Relaxed crystal structures

SmCu2Si2 (I4/mmm), relaxed in r2SCAN:
{"group": "I4/mmm", "cell": {"a": 4.024, "c": 9.892}, "sites": [["Sm", "2a", 0, 0, 0], ["Cu", "4d", 0, 0.5, 0.25], ["Si", "4e", 0, 0, 0.3796]]}

LuCu2In (Fm-3m), relaxed in PBEsol:
{"group": "Fm-3m", "cell": {"a": 6.447}, "sites": [["Lu", "4a", 0, 0, 0], ["Cu", "8c", 0.25, 0.25, 0.25], ["In", "4b", 0.5, 0.5, 0.5]]}

Lu2Cu2In (P4/mbm), relaxed in r2SCAN:
{"group": "P4/mbm", "cell": {"a": 7.354, "c": 3.657}, "sites": [["Lu", "4g", 0.1707, 0.6707, 0], ["Cu", "4h", 0.3786, 0.8786, 0.5], ["In", "2b", 0, 0, 0.5]]}

ThCu2Ge2 (I4/mmm), relaxed in r2SCAN:
{"group": "I4/mmm", "cell": {"a": 4.184, "c": 10.01}, "sites": [["Th", "2a", 0, 0, 0], ["Cu", "4d", 0, 0.5, 0.25], ["Ge", "4e", 0, 0, 0.3755]]}

DyCuIn (P-62m), relaxed in r2SCAN:
{"group": "P-62m", "cell": {"a": 7.471, "c": 3.861}, "sites": [["Dy", "3f", 0.4103, 0, 0], ["Cu", "1a", 0, 0, 0], ["Cu", "2d", "1/3", "2/3", 0.5], ["In", "3g", 0.7447, 0, 0.5]]}

DyCuIn (F-43m), relaxed in r2SCAN:
{"group": "F-43m", "cell": {"a": 6.484}, "sites": [["Dy", "4a", 0, 0, 0], ["Cu", "4c", 0.25, 0.25, 0.25], ["In", "4b", 0.5, 0.5, 0.5]]}

SmCuPb (P63mc), relaxed in r2SCAN:
{"group": "P6_3mc", "cell": {"a": 4.625, "c": 7.542}, "sites": [["Sm", "2a", 0, 0, 0], ["Cu", "2b", "1/3", "2/3", 0.1778], ["Pb", "2b", "1/3", "2/3", 0.7696]]}

ErCu4Ag (F-43m), relaxed in r2SCAN:
{"group": "F-43m", "cell": {"a": 7.041}, "sites": [["Er", "4a", 0, 0, 0], ["Cu", "16e", 0.6242, 0.6242, 0.6242], ["Ag", "4c", 0.25, 0.25, 0.25]]}
